Relaxed structures from a DFT study of F in place of O at the 180° domain wall on (010) in polar orthorhombic (Pca21) Hf0.5Zr0.5O2

They can include metastable forms and reference structures, such as a clean host or a free molecule. Learned potentials proposed many of the starting structures, and made any amorphous part.

The defect with the wall at one place (FHf28O111Zr28, charge +1), relaxed in r2SCAN+rVV10:
168
Lattice="5.0629 5.2509 0 -5.0629 5.2509 0 0.001 0.0001 35.2089" pbc="T T T"
O -1.261 1.375 0.226
O -3.808 6.509 0.228
O 1.255 6.509 0.228
O -1.261 6.626 0.226
Hf 0.031 2.806 1.161
Zr -2.502 5.075 1.166
Zr 2.561 5.075 1.166
Hf 0.031 8.057 1.161
O -3.152 3.27 2.107
O 1.911 3.27 2.107
O -0.612 4.56 2.136
O -0.612 9.811 2.136
O -0.599 1.933 2.886
O -3.144 5.897 2.911
O 1.919 5.898 2.911
O -0.599 7.184 2.886
Hf 0.051 0.172 3.858
Hf 0.051 5.423 3.858
Zr -2.48 7.702 3.85
Zr 2.583 7.702 3.85
O -1.209 3.863 4.816
O -3.756 4.005 4.813
O 1.307 4.005 4.813
O -1.209 9.114 4.815
O 1.312 1.38 5.239
O -1.205 6.487 5.237
O 3.858 6.487 5.236
O 1.312 6.631 5.239
Hf 0.052 2.795 6.179
Zr -2.479 5.075 6.184
Zr 2.583 5.075 6.184
Hf 0.052 8.046 6.179
O -3.143 3.27 7.141
O 1.921 3.27 7.141
O -0.599 4.552 7.167
O -0.599 9.803 7.166
O -0.601 1.931 7.916
O -3.142 5.888 7.945
O 1.921 5.887 7.944
O -0.6 7.182 7.917
Hf 0.041 0.173 8.876
Hf 0.042 5.424 8.877
Zr -2.49 7.693 8.869
Zr 2.571 7.692 8.869
O 1.268 3.877 9.823
O -1.247 3.987 9.827
O 3.816 3.988 9.826
O 1.268 9.127 9.824
O 1.296 1.368 10.272
O -1.22 6.495 10.275
O 3.844 6.496 10.275
O 1.297 6.618 10.273
Hf 0.002 2.794 11.181
Zr -2.532 5.068 11.183
Zr 2.535 5.066 11.186
Hf 0 8.046 11.184
O -1.869 3.268 12.159
O 0.653 4.539 12.19
O -1.877 8.513 12.156
O 0.647 9.795 12.186
O 0.62 1.924 12.932
O 0.623 7.173 12.929
O -1.901 5.882 12.958
O 3.168 5.884 12.956
Hf -0.03 0.162 13.884
Hf -0.042 5.408 13.874
Zr -2.571 7.695 13.872
Zr 2.505 7.694 13.866
O 1.228 3.841 14.888
O -1.276 3.998 14.884
O 3.779 3.999 14.861
O 1.242 9.096 14.86
O -1.302 1.385 15.284
O -3.849 6.469 15.29
O 1.213 6.46 15.269
O -1.303 6.636 15.278
Hf -0.034 2.776 16.24
Zr -2.556 5.074 16.216
Zr 2.493 5.079 16.19
Hf -0.014 8.018 16.192
O -1.861 3.292 17.242
O -1.826 8.562 17.218
O 0.643 9.77 17.212
O 0.679 4.495 17.282
O 3.16 5.905 17.948
O 0.627 7.156 17.933
O 0.645 1.876 17.984
O -1.889 5.922 17.957
Hf 4.935 5.358 18.842
Hf -0.07 5.41 18.927
Zr 2.465 7.717 18.936
Zr -2.561 7.751 18.858
O -1.332 4.043 19.936
O 3.723 4.029 19.906
O 1.185 9.118 19.907
O 1.19 3.774 19.956
O -1.284 1.408 20.296
F -3.892 6.438 20.326
O 1.181 6.457 20.298
O -1.388 6.667 20.31
Hf -0.109 2.844 21.338
Zr 2.468 5.088 21.302
Hf -0.078 8.037 21.286
Zr -2.562 5.036 21.36
O -1.892 3.317 22.285
O 3.187 3.32 22.274
O 0.613 4.56 22.295
O 0.642 9.797 22.267
O 0.675 1.893 22.926
O -1.867 5.937 23.008
O 3.191 5.95 22.987
O 0.643 7.17 22.972
Hf -0.052 0.17 23.993
Hf -0.048 5.434 24.021
Zr -2.576 7.727 24
Zr 2.465 7.705 24.034
O 1.194 3.855 24.947
O -1.324 4.034 24.947
O 3.742 4.04 24.951
O 1.189 9.109 24.95
O -1.303 1.4 25.348
O -3.856 6.485 25.329
O 1.215 6.49 25.356
O -1.305 6.66 25.354
Hf -0.051 2.802 26.342
Zr -2.587 5.097 26.35
Zr 2.483 5.086 26.359
Hf -0.055 8.059 26.351
O -1.893 3.295 27.287
O 3.173 3.297 27.295
O 0.632 4.55 27.316
O 0.631 9.804 27.319
O 0.651 1.914 28.014
O -1.872 5.927 28.044
O 3.192 5.929 28.046
O 0.646 7.168 28.021
Hf -0.035 0.177 29.044
Hf -0.035 5.426 29.041
Zr -2.567 7.714 29.039
Zr 2.496 7.718 29.035
O 1.214 3.862 29.981
O -1.301 4.024 29.979
O 3.762 4.024 29.979
O 1.215 9.114 29.982
O -1.291 1.394 30.393
O -3.838 6.493 30.391
O 1.225 6.492 30.39
O -1.291 6.643 30.394
Hf -0.039 2.804 31.369
Zr -2.57 5.084 31.375
Zr 2.493 5.085 31.375
Hf -0.038 8.055 31.368
O -1.903 3.277 32.305
O 3.16 3.277 32.304
O 0.617 4.564 32.33
O 0.617 9.815 32.33
O 0.635 1.935 33.076
O -1.886 5.902 33.105
O 3.177 5.902 33.104
O 0.635 7.186 33.076
Hf -0.01 0.182 34.065
Hf -0.01 5.433 34.065
Zr -2.54 7.704 34.059
Zr 2.523 7.703 34.059
O -1.232 3.883 34.985
O -3.78 4.001 34.989
O 1.283 4.002 34.989
O -1.232 9.134 34.985

The defect with the wall at one place (FHf28O111Zr28, charge +1), relaxed in r2SCAN+rVV10:
168
Lattice="5.0629 5.2509 0 -5.0629 5.2509 0 0.001 0.0001 35.2089" pbc="T T T"
O -1.237 1.384 0.222
O -3.785 6.511 0.223
O 1.278 6.512 0.224
O -1.237 6.633 0.221
Hf 0.061 2.811 1.129
Zr -2.476 5.085 1.133
Zr 2.59 5.084 1.137
Hf 0.056 8.063 1.131
O -3.135 3.287 2.109
O 1.934 3.284 2.107
O -0.596 4.557 2.138
O -0.586 9.816 2.133
O -0.558 1.947 2.882
O -3.105 5.906 2.905
O 1.955 5.909 2.901
O -0.566 7.197 2.879
Hf 0.099 0.18 3.829
Hf 0.087 5.433 3.822
Zr -2.442 7.713 3.823
Zr 2.634 7.72 3.813
O -1.181 3.871 4.836
O -3.715 4.031 4.835
O 1.334 4.025 4.807
O -1.172 9.122 4.814
O -1.154 1.232 5.224
O -1.154 6.486 5.23
O -3.701 6.653 5.24
O 1.365 6.663 5.218
Zr 2.603 5.107 6.146
Hf 0.1 8.047 6.134
Hf 0.083 2.798 6.161
Zr -2.434 5.098 6.195
O 1.925 3.308 7.137
O -3.166 3.333 7.207
O -0.603 4.529 7.22
O -0.649 9.75 7.207
O -0.576 1.899 7.877
O 1.954 5.923 7.905
O -0.556 7.162 7.866
O -3.13 5.959 7.957
Hf 0.093 0.12 8.816
Zr -2.324 7.775 8.773
Hf 0.134 5.404 8.894
Zr 2.669 7.716 8.87
O -1.116 3.823 9.889
O 1.4 4.006 9.856
O -3.667 4.101 9.907
O -1.105 9.083 9.864
O -1.157 6.457 10.239
O 1.404 6.667 10.247
O -1.054 1.197 10.254
F -3.643 6.69 10.288
Zr 2.679 5.086 11.249
Hf 0.133 8.035 11.249
Hf 0.099 2.834 11.301
Zr -2.353 5.038 11.297
O -3.094 3.271 12.221
O 1.942 3.282 12.196
O -0.569 4.509 12.264
O -0.583 9.756 12.254
O -0.593 1.887 12.927
O -3.156 5.933 12.907
O 1.937 5.909 12.943
O -0.588 7.123 12.91
Zr -2.413 7.707 13.941
Hf 0.109 0.15 13.957
Hf 0.127 5.419 13.987
Zr 2.644 7.693 13.966
O -1.127 3.837 14.901
O -3.676 4.018 14.897
O 1.391 4.015 14.901
O -1.13 9.083 14.906
O -1.147 1.211 15.301
O -1.149 6.471 15.297
O -3.689 6.639 15.284
O 1.366 6.633 15.307
Hf 0.119 2.78 16.293
Zr -2.415 5.074 16.303
Zr 2.651 5.068 16.311
Hf 0.113 8.039 16.301
O -3.109 3.278 17.24
O 1.954 3.275 17.244
O -0.564 4.533 17.265
O -0.566 9.782 17.273
O -0.585 1.899 17.968
O -3.129 5.913 17.993
O 1.937 5.911 17.998
O -0.586 7.149 17.97
Hf 0.099 0.163 18.995
Hf 0.098 5.41 18.992
Zr -2.433 7.7 18.989
Zr 2.631 7.702 18.987
O -1.152 3.849 19.932
O -3.698 4.011 19.929
O 1.365 4.01 19.93
O -1.152 9.1 19.933
O -1.162 1.23 20.343
O -1.162 6.479 20.342
O -3.709 6.631 20.345
O 1.354 6.631 20.344
Hf 0.101 2.793 21.319
Zr -2.43 5.073 21.327
Zr 2.633 5.073 21.326
Hf 0.102 8.043 21.318
O -3.097 3.267 22.255
O 1.966 3.267 22.255
O -0.553 4.555 22.28
O -0.552 9.806 22.28
O -0.572 1.927 23.027
O -0.573 7.178 23.026
O -3.113 5.894 23.055
O 1.95 5.894 23.055
Hf 0.073 0.176 24.015
Hf 0.073 5.427 24.015
Zr -2.46 7.697 24.01
Zr 2.603 7.697 24.011
O 1.295 3.878 24.936
O -1.221 3.997 24.938
O 3.842 3.997 24.938
O 1.295 9.129 24.936
O -1.193 1.254 25.388
O 1.322 1.37 25.385
O -1.193 6.505 25.388
O 1.322 6.621 25.385
Hf 0.03 2.804 26.318
Zr -2.5 5.073 26.325
Zr 2.563 5.073 26.325
Hf 0.03 8.055 26.319
O -1.85 3.269 27.266
O -4.391 4.561 27.294
O 0.672 4.56 27.294
O -1.85 8.52 27.266
O 0.66 1.935 28.045
O 0.66 7.186 28.045
O -1.859 5.899 28.07
O 3.204 5.899 28.07
Hf 0.01 0.176 29.016
Hf 0.009 5.426 29.016
Zr -2.522 7.705 29.009
Zr 2.541 7.705 29.009
O 1.27 3.868 29.974
O -1.246 4.01 29.971
O 3.816 4.01 29.971
O 1.27 9.119 29.974
O -1.251 1.386 30.397
O -3.797 6.493 30.395
O 1.265 6.493 30.395
O -1.251 6.637 30.397
Hf 0.008 2.803 31.336
Zr -2.523 5.083 31.343
Zr 2.54 5.083 31.343
Hf 0.008 8.054 31.336
O -1.86 3.28 32.299
O 0.658 4.562 32.324
O -1.86 8.53 32.298
O 0.658 9.813 32.323
O 0.661 1.943 33.074
O -1.862 5.899 33.102
O 3.201 5.898 33.103
O 0.661 7.194 33.074
Hf 0.018 0.186 34.033
Hf 0.019 5.438 34.034
Zr -2.512 7.706 34.027
Zr 2.551 7.706 34.028
O -1.209 3.892 34.982
O -3.756 4.003 34.983
O 1.307 4.003 34.984
O -1.209 9.142 34.98

The defect with the wall at one place (FHf28O111Zr28, charge +1), relaxed in r2SCAN+rVV10:
168
Lattice="5.0629 5.2509 0 -5.0629 5.2509 0 0.001 0.0001 35.2089" pbc="T T T"
O -1.267 1.372 0.226
O -3.814 6.503 0.228
O 1.249 6.503 0.228
O -1.267 6.623 0.226
Hf 0.026 2.801 1.148
Hf 0.026 8.052 1.148
Zr -2.506 5.071 1.152
Zr 2.556 5.071 1.152
O 1.905 3.267 2.108
O -0.618 4.553 2.136
O 1.905 8.517 2.107
O -0.618 9.804 2.136
O -0.6 1.931 2.887
O -3.145 5.89 2.911
O 1.918 5.89 2.911
O -0.6 7.181 2.887
Hf 0.05 0.167 3.845
Hf 0.05 5.418 3.846
Zr -2.481 7.696 3.836
Zr 2.58 7.696 3.837
O -1.215 3.859 4.815
O -3.762 3.999 4.812
O 1.301 3.999 4.815
O -1.215 9.108 4.817
O 1.313 1.376 5.239
O -1.204 6.48 5.237
O 3.859 6.481 5.236
O 1.313 6.626 5.239
Hf 0.049 2.788 6.164
Zr -2.485 5.071 6.17
Zr 2.583 5.071 6.172
Hf 0.049 8.039 6.168
O -3.144 3.264 7.136
O 1.912 3.27 7.146
O -0.61 4.54 7.169
O -0.599 9.796 7.166
O -0.596 1.926 7.915
O -3.139 5.88 7.948
O 1.922 5.879 7.945
O -0.602 7.176 7.915
Hf 0.045 0.168 8.869
Hf 0.038 5.416 8.861
Zr -2.496 7.687 8.86
Zr 2.581 7.691 8.851
O 1.263 3.871 9.838
O -1.24 3.977 9.842
O 3.814 3.981 9.819
O 1.276 9.12 9.814
O 1.298 1.369 10.285
O -1.217 6.489 10.271
O 3.847 6.493 10.276
O 1.3 6.612 10.263
Hf -0.004 2.79 11.204
Zr -2.527 5.065 11.181
Zr 2.522 5.075 11.152
Hf 0.011 8.03 11.158
O -1.875 3.27 12.183
O 0.664 4.519 12.223
O -1.845 8.539 12.155
O 0.632 9.793 12.154
O -1.91 5.905 12.945
O 3.143 5.888 12.935
O 0.604 7.177 12.922
O 0.629 1.896 12.971
Hf 4.943 5.366 13.809
Zr -2.553 7.746 13.822
Hf -0.063 5.417 13.896
Zr 2.472 7.713 13.902
O 1.2 3.785 14.913
O -1.322 4.035 14.893
O 3.734 4.022 14.862
O 1.196 9.128 14.864
O -1.272 1.403 15.264
F -3.878 6.447 15.297
O 1.194 6.464 15.267
O -1.375 6.661 15.278
Hf -0.067 8.039 16.247
Hf -0.096 2.846 16.3
Zr -2.552 5.034 16.321
Zr 2.48 5.087 16.262
O -1.882 3.315 17.245
O 3.194 3.318 17.233
O 0.65 9.798 17.228
O 0.621 4.561 17.256
O 0.68 1.893 17.89
O 0.647 7.172 17.936
O -1.863 5.936 17.971
O 3.194 5.949 17.951
Hf -0.047 0.17 18.955
Hf -0.043 5.434 18.982
Zr -2.571 7.727 18.962
Zr 2.471 7.705 18.995
O 1.199 3.855 19.909
O -1.32 4.034 19.909
O 3.747 4.04 19.913
O 1.194 9.109 19.913
O -1.298 1.401 20.309
O -3.851 6.485 20.291
O 1.22 6.489 20.318
O -1.3 6.661 20.316
Hf -0.047 2.802 21.305
Zr -2.583 5.097 21.312
Zr 2.488 5.086 21.321
Hf -0.05 8.059 21.313
O -1.886 3.297 22.251
O 3.179 3.298 22.258
O 0.638 4.548 22.28
O 0.637 9.802 22.282
O 0.655 1.913 22.974
O -1.869 5.929 23.004
O 3.196 5.931 23.006
O 0.65 7.166 22.981
Hf -0.035 0.175 24.005
Hf -0.036 5.425 24.002
Zr -2.568 7.715 24.001
Zr 2.495 7.719 23.996
O 1.213 3.857 24.949
O -1.303 4.029 24.948
O 3.76 4.029 24.948
O 1.213 9.109 24.95
O -3.838 6.486 25.35
O 1.225 6.486 25.349
O -1.291 1.401 25.351
O -1.291 6.65 25.352
Hf -0.037 2.8 26.334
Zr -2.568 5.088 26.342
Zr 2.494 5.089 26.341
Hf -0.036 8.05 26.334
O -1.877 3.293 27.291
O 0.644 4.546 27.317
O -1.877 8.543 27.29
O 0.644 9.797 27.317
O 0.652 1.915 28.02
O -1.868 5.921 28.047
O 3.196 5.922 28.047
O 0.652 7.166 28.02
Hf -0.029 0.172 29.03
Hf -0.029 5.423 29.03
Zr -2.56 7.712 29.023
Zr 2.502 7.711 29.023
O 1.225 3.86 29.982
O -1.291 4.018 29.979
O 3.771 4.019 29.979
O 1.225 9.111 29.982
O -1.289 1.389 30.394
O -3.835 6.488 30.392
O 1.228 6.488 30.392
O -1.289 6.64 30.394
Hf -0.033 2.8 31.355
Zr -2.565 5.081 31.361
Zr 2.498 5.081 31.362
Hf -0.033 8.05 31.355
O -1.899 3.274 32.304
O 0.62 4.558 32.33
O -1.899 8.525 32.304
O 0.62 9.809 32.33
O 0.631 1.933 33.077
O -1.891 5.896 33.105
O 3.172 5.896 33.105
O 0.631 7.184 33.077
Zr -2.544 7.699 34.045
Zr 2.519 7.699 34.045
Hf -0.014 0.178 34.053
Hf -0.014 5.429 34.053
O -1.239 3.88 34.985
O -3.787 3.995 34.989
O 1.276 3.995 34.989
O -1.239 9.131 34.985

The defect with the wall at one place (FHf28O111Zr28, charge +1), relaxed in r2SCAN+rVV10:
168
Lattice="5.0629 5.2509 0 -5.0629 5.2509 0 0.001 0.0001 35.2089" pbc="T T T"
O -1.279 1.376 0.225
O -3.826 6.508 0.228
O 1.237 6.508 0.228
O -1.279 6.627 0.225
Hf 0.012 2.807 1.148
Hf 0.013 8.058 1.148
Zr -2.52 5.078 1.154
Zr 2.543 5.078 1.153
O 1.887 3.276 2.11
O -0.635 4.559 2.139
O 1.887 8.527 2.11
O -0.635 9.81 2.138
O -0.618 1.938 2.885
O -3.162 5.899 2.911
O 1.902 5.899 2.911
O -0.618 7.189 2.885
Hf 0.033 0.177 3.845
Hf 0.034 5.428 3.846
Zr -2.497 7.707 3.837
Zr 2.565 7.707 3.838
O -1.233 3.866 4.824
O -3.78 4.015 4.821
O 1.283 4.015 4.822
O -1.233 9.116 4.822
O 1.295 1.395 5.236
O -1.222 6.485 5.234
O 3.842 6.486 5.235
O 1.294 6.647 5.236
Hf 0.028 2.797 6.17
Zr -2.507 5.088 6.175
Zr 2.559 5.087 6.178
Hf 0.024 8.049 6.171
O 1.867 3.296 7.167
O -0.661 4.535 7.195
O 1.862 8.55 7.168
O -0.651 9.793 7.191
O -0.637 1.926 7.903
O -3.182 5.914 7.928
O 1.877 5.917 7.923
O -0.644 7.175 7.901
Hf 0.038 0.171 8.871
Hf 0.028 5.424 8.864
Zr -2.502 7.708 8.865
Zr 2.573 7.716 8.853
O 1.277 4.019 9.848
O -1.239 3.866 9.873
O -3.774 4.022 9.869
O -1.231 9.114 9.854
O 1.304 1.389 10.284
O -1.211 6.483 10.274
O 3.85 6.482 10.265
O 1.306 6.649 10.261
Hf 0.027 2.796 11.2
Zr -2.491 5.085 11.233
Zr 2.55 5.097 11.186
Hf 0.045 8.04 11.177
O -3.174 3.294 12.202
O 1.908 3.278 12.154
O -0.62 4.549 12.228
O -0.655 9.777 12.209
O -0.618 1.917 12.938
O -0.594 7.184 12.941
O -3.169 5.92 13.034
O 1.91 5.88 12.979
Zr -2.426 7.752 13.83
Hf 0.003 0.132 13.854
Hf 0.035 5.41 13.938
Zr 2.564 7.694 13.913
O 1.256 3.812 14.871
O -1.258 3.982 14.881
O 3.806 3.99 14.86
O 1.257 9.148 14.874
O -1.17 1.242 15.305
O -1.271 6.495 15.298
O 1.292 6.616 15.306
F 1.302 1.365 15.365
Hf -0.043 2.844 16.304
Zr -2.498 5.005 16.307
Zr 2.54 5.074 16.257
Hf -0.013 8.041 16.257
O -1.86 3.271 17.223
O 0.624 4.575 17.22
O -1.878 8.527 17.198
O 0.665 9.802 17.223
O 0.659 1.908 17.934
O -1.874 5.905 17.993
O 3.186 5.911 17.977
O 0.639 7.178 17.968
Hf -0.022 0.161 18.963
Hf -0.024 5.425 18.982
Zr -2.549 7.708 18.964
Zr 2.494 7.689 18.999
O 1.222 3.852 19.901
O -1.296 4.013 19.904
O 3.771 4.016 19.905
O 1.22 9.102 19.913
O -1.275 1.382 20.317
O -3.825 6.479 20.303
O 1.242 6.481 20.324
O -1.275 6.64 20.321
Hf -0.024 2.793 21.302
Zr -2.559 5.082 21.313
Zr 2.51 5.072 21.318
Hf -0.029 8.047 21.311
O -1.869 3.284 22.25
O 0.653 4.539 22.277
O -1.869 8.535 22.254
O 0.651 9.793 22.281
O 0.665 1.905 22.978
O -1.858 5.918 23.007
O 3.204 5.918 23.008
O 0.661 7.158 22.984
Hf -0.024 0.166 24.004
Hf -0.023 5.415 24.002
Zr -2.557 7.706 24
Zr 2.507 7.71 23.996
O 1.223 3.85 24.949
O -1.293 4.02 24.947
O 3.77 4.02 24.947
O 1.224 9.101 24.949
O 1.235 6.478 25.35
O -1.281 1.392 25.351
O -3.828 6.479 25.35
O -1.281 6.641 25.352
Hf -0.029 2.794 26.333
Zr -2.56 5.08 26.341
Zr 2.503 5.081 26.341
Hf -0.028 8.044 26.333
O -1.871 3.286 27.29
O 0.649 4.541 27.317
O -1.871 8.537 27.29
O 0.649 9.792 27.317
O 0.655 1.91 28.02
O -1.865 5.917 28.047
O 3.198 5.917 28.047
O 0.655 7.161 28.02
Hf -0.028 0.168 29.029
Hf -0.028 5.419 29.029
Zr -2.56 7.708 29.023
Zr 2.503 7.708 29.023
O 1.224 3.857 29.982
O -1.293 4.016 29.979
O 3.77 4.016 29.979
O 1.224 9.108 29.982
O -1.29 1.387 30.394
O -3.837 6.486 30.392
O 1.226 6.486 30.392
O -1.29 6.638 30.394
Hf -0.037 2.799 31.354
Zr -2.568 5.08 31.361
Zr 2.495 5.08 31.361
Hf -0.037 8.05 31.354
O -1.904 3.274 32.304
O 0.615 4.559 32.33
O -1.904 8.525 32.304
O 0.615 9.81 32.33
O 0.624 1.934 33.076
O -1.899 5.898 33.105
O 3.164 5.898 33.105
O 0.624 7.185 33.076
Zr -2.554 7.702 34.045
Zr 2.509 7.702 34.045
Hf -0.024 0.181 34.051
Hf -0.024 5.432 34.051
O -1.251 3.885 34.987
O -3.798 3.999 34.989
O 1.265 3.999 34.989
O -1.251 9.136 34.987

The defect with the wall at one place (FHf28O111Zr28, charge +1), relaxed in r2SCAN+rVV10:
168
Lattice="5.0629 5.2509 0 -5.0629 5.2509 0 0.001 0.0001 35.2089" pbc="T T T"
O -1.224 1.376 0.22
O -3.772 6.508 0.224
O 1.291 6.508 0.224
O -1.224 6.627 0.22
Hf 0.067 2.808 1.142
Zr -2.465 5.078 1.148
Zr 2.598 5.079 1.148
Hf 0.068 8.058 1.142
O -3.121 3.277 2.105
O 1.942 3.277 2.105
O -0.579 4.56 2.133
O -0.579 9.811 2.133
O -0.563 1.94 2.88
O -3.106 5.901 2.905
O 1.958 5.901 2.905
O -0.563 7.191 2.879
Hf 0.09 0.179 3.839
Hf 0.091 5.43 3.839
Zr -2.441 7.71 3.831
Zr 2.622 7.71 3.833
O -1.176 3.868 4.818
O -3.723 4.019 4.815
O 1.34 4.019 4.816
O -1.176 9.118 4.816
O -1.164 1.238 5.228
O -1.165 6.487 5.228
O -3.711 6.65 5.229
O 1.351 6.651 5.229
Hf 0.085 2.8 6.163
Zr -2.45 5.093 6.168
Zr 2.616 5.091 6.172
Hf 0.081 8.052 6.165
O -3.15 3.307 7.166
O 1.919 3.303 7.164
O -0.609 4.535 7.193
O -0.599 9.795 7.188
O -0.582 1.927 7.894
O -3.126 5.92 7.919
O 1.933 5.924 7.914
O -0.589 7.178 7.891
Zr 2.636 7.723 8.845
Hf 0.101 0.174 8.863
Hf 0.088 5.428 8.856
Zr -2.44 7.715 8.857
O 1.337 4.031 9.848
O -1.178 3.864 9.876
O -3.711 4.036 9.876
O -1.169 9.114 9.855
O 1.37 6.667 10.249
O -1.149 1.227 10.255
O -1.149 6.48 10.261
O -3.696 6.656 10.271
Hf 0.085 2.796 11.198
Zr -2.432 5.098 11.233
Zr 2.607 5.108 11.184
Hf 0.103 8.044 11.173
O -3.165 3.331 12.244
O 1.926 3.307 12.174
O -0.647 9.751 12.242
O -0.602 4.529 12.255
O -0.58 1.898 12.913
O 1.949 5.921 12.942
O -0.562 7.161 12.904
O -3.134 5.956 12.996
Zr -2.333 7.771 13.812
Hf 0.086 0.121 13.853
Hf 0.126 5.404 13.932
Zr 2.661 7.713 13.909
O -1.124 3.829 14.918
O 1.391 3.998 14.886
O -3.676 4.091 14.936
O -1.114 9.088 14.895
O -1.063 1.205 15.295
O -1.166 6.464 15.282
F -3.653 6.677 15.332
O 1.395 6.656 15.288
Hf 0.094 2.84 16.333
Zr -2.361 5.031 16.33
Zr 2.673 5.081 16.282
Hf 0.127 8.038 16.282
O -3.07 3.251 17.23
O 1.96 3.262 17.206
O -0.548 4.531 17.273
O -0.56 9.776 17.263
O -0.581 1.91 17.987
O -3.141 5.908 17.97
O 1.949 5.886 18.004
O -0.576 7.146 17.969
Hf 0.075 0.16 18.993
Hf 0.093 5.432 19.024
Zr -2.451 7.695 18.978
Zr 2.61 7.681 19.001
O 1.301 3.865 19.898
O -1.216 3.996 19.9
O 3.844 3.986 19.906
O 1.298 9.116 19.896
O -1.189 6.505 20.348
O -3.731 6.608 20.331
O -1.187 1.243 20.352
O 1.327 6.607 20.352
Hf 0.039 2.792 21.301
Zr -2.493 5.065 21.312
Zr 2.575 5.056 21.32
Hf 0.036 8.05 21.309
O -1.841 3.256 22.227
O -1.838 8.509 22.237
O -4.382 4.554 22.258
O 0.681 4.551 22.257
O 0.683 1.916 23.001
O -1.838 5.894 23.028
O 3.224 5.894 23.032
O 0.679 7.169 23.006
Hf 0.023 0.164 24.005
Hf 0.024 5.413 24.002
Zr -2.509 7.696 24.002
Zr 2.554 7.699 23.997
O 1.274 3.851 24.942
O -1.242 4.007 24.94
O 3.821 4.007 24.942
O 1.275 9.103 24.942
O -1.23 1.382 25.356
O -3.777 6.478 25.354
O 1.286 6.478 25.354
O -1.23 6.631 25.356
Hf 0.023 2.79 26.329
Zr -2.508 5.074 26.338
Zr 2.554 5.075 26.337
Hf 0.023 8.041 26.329
O -1.823 3.28 27.285
O -4.366 4.538 27.311
O 0.697 4.539 27.311
O -1.823 8.531 27.284
O 0.702 1.909 28.02
O -1.819 5.911 28.047
O 3.244 5.911 28.046
O 0.702 7.16 28.02
Hf 0.023 0.165 29.025
Hf 0.023 5.416 29.025
Zr -2.509 7.704 29.02
Zr 2.553 7.704 29.02
O 1.276 3.855 29.977
O -1.241 4.012 29.974
O 3.822 4.012 29.974
O 1.276 9.106 29.977
O -1.238 1.384 30.39
O -3.785 6.484 30.389
O 1.277 6.484 30.389
O -1.238 6.635 30.39
Hf 0.016 2.797 31.349
Hf 0.015 8.048 31.349
Zr -2.515 5.077 31.357
Zr 2.547 5.077 31.357
O -1.852 3.272 32.3
O 0.667 4.558 32.325
O -1.852 8.523 32.3
O 0.667 9.809 32.325
O 0.676 1.933 33.072
O -1.846 5.896 33.1
O 3.217 5.896 33.1
O 0.677 7.184 33.072
Hf 0.03 0.18 34.046
Hf 0.03 5.431 34.046
Zr -2.5 7.701 34.041
Zr 2.563 7.701 34.041
O -1.196 3.885 34.982
O -3.743 3.999 34.984
O 1.32 3.999 34.984
O -1.196 9.136 34.981
